Relaxed crystal structures

YBiO4 (P2/c), relaxed in r2SCAN:
{"group": "P2/c", "cell": {"a": 5.251, "b": 5.509, "c": 5.469, "beta": 94.42}, "sites": [["Y", "2e", 0, 0.234, 0.25], ["Bi", "2f", 0.5, 0.7144, 0.25], ["O", "4g", 0.2441, 0.0594, 0.5711], ["O", "4g", 0.253, 0.4507, 0.9782]]}

YAlWO6 (P312), relaxed in r2SCAN:
{"group": "P312", "cell": {"a": 5.009, "c": 4.868}, "sites": [["Y", "1a", 0, 0, 0], ["Al", "1d", "1/3", "2/3", 0.5], ["W", "1f", "2/3", "1/3", 0.5], ["O", "6l", 0.3651, -0.0021, 0.2841]]}

YBiThO6 (Imm2), relaxed in r2SCAN:
{"group": "Imm2", "cell": {"a": 3.852, "b": 5.449, "c": 11.445}, "sites": [["Bi", "2a", 0, 0, 0], ["Y", "2a", 0, 0, 0.3383], ["Th", "2a", 0, 0, 0.6715], ["O", "4d", 0, 0.2393, 0.164], ["O", "4d", 0, 0.267, 0.5019], ["O", "4d", 0, 0.2451, 0.8459]]}

YBiThO6 (P1), relaxed in r2SCAN:
{"group": "P1", "cell": {"a": 3.918, "b": 5.47, "c": 6.549, "alpha": 66.71, "beta": 74.02, "gamma": 93.4}, "sites": [["Bi", "1a", 0, 0, 0], ["Y", "1a", 0.6264, 0.6642, 0.673], ["Th", "1a", 0.2922, 0.3269, 0.3426], ["O", "1a", 0.4, 0.2878, 0.0022], ["O", "1a", 0.4867, 0.8113, 1.0043], ["O", "1a", 0.7706, 0.0614, 0.3224], ["O", "1a", 0.8184, 0.5847, 0.3225], ["O", "1a", 0.0778, 0.3789, 0.6937], ["O", "1a", 0.1319, 0.8924, 0.6946]]}

Y2WO6 (C2/m), relaxed in r2SCAN:
{"group": "C2/m", "cell": {"a": 6.874, "b": 8.958, "c": 5.533, "beta": 123.64}, "sites": [["Y", "4g", 0, 0.1971, 0], ["W", "2c", 0, 0, 0.5], ["O", "4i", 0.1629, 0, 0.3104], ["O", "8j", 0.1934, 0.1536, 0.7707]]}

YSbO4 (P2/c), relaxed in LDA:
{"group": "P2/c", "cell": {"a": 5.101, "b": 5.416, "c": 5.279, "beta": 97.38}, "sites": [["Y", "2e", 0, 0.2195, 0.25], ["Sb", "2f", 0.5, 0.6839, 0.25], ["O", "4g", 0.2458, 0.0842, 0.5984], ["O", "4g", 0.2704, 0.4345, 1.0096]]}

YHfSbO6 (P312), relaxed in r2SCAN:
{"group": "P312", "cell": {"a": 5.336, "c": 4.827}, "sites": [["Y", "1a", 0, 0, 0], ["Hf", "1d", "1/3", "2/3", 0.5], ["Sb", "1f", "2/3", "1/3", 0.5], ["O", "6l", 0.3621, 0.0133, 0.2743]]}

TlY2CoO5 (Immm), relaxed in r2SCAN:
{"group": "Immm", "cell": {"a": 3.801, "b": 5.916, "c": 10.407}, "sites": [["Co", "2a", 0, 0, 0], ["Tl", "2c", 0.5, 0.5, 0], ["Y", "4j", 0.5, 0, 0.2142], ["O", "8l", 0, 0.2135, 0.144], ["O", "2b", 0.5, 0, 0]]}

Y2WO6 (Cm), relaxed in r2SCAN:
{"group": "Cm", "cell": {"a": 6.295, "b": 10.594, "c": 3.839, "beta": 123.46}, "sites": [["Y", "4b", 0, 0.1697, 0], ["W", "2a", 0.4949, 0, 0.9097], ["O", "2a", 0.3348, 0, 0.3127], ["O", "2a", 0.7753, 0, 0.8683], ["O", "4b", 0.1971, 0.3555, 0.2579], ["O", "4b", 0.2358, 0.1448, 0.7179]]}

YGaWO6 (P312), relaxed in r2SCAN:
{"group": "P312", "cell": {"a": 5.096, "c": 4.868}, "sites": [["Y", "1a", 0, 0, 0], ["Ga", "1d", "1/3", "2/3", 0.5], ["W", "1f", "2/3", "1/3", 0.5], ["O", "6l", 0.3672, 0.0084, 0.2803]]}
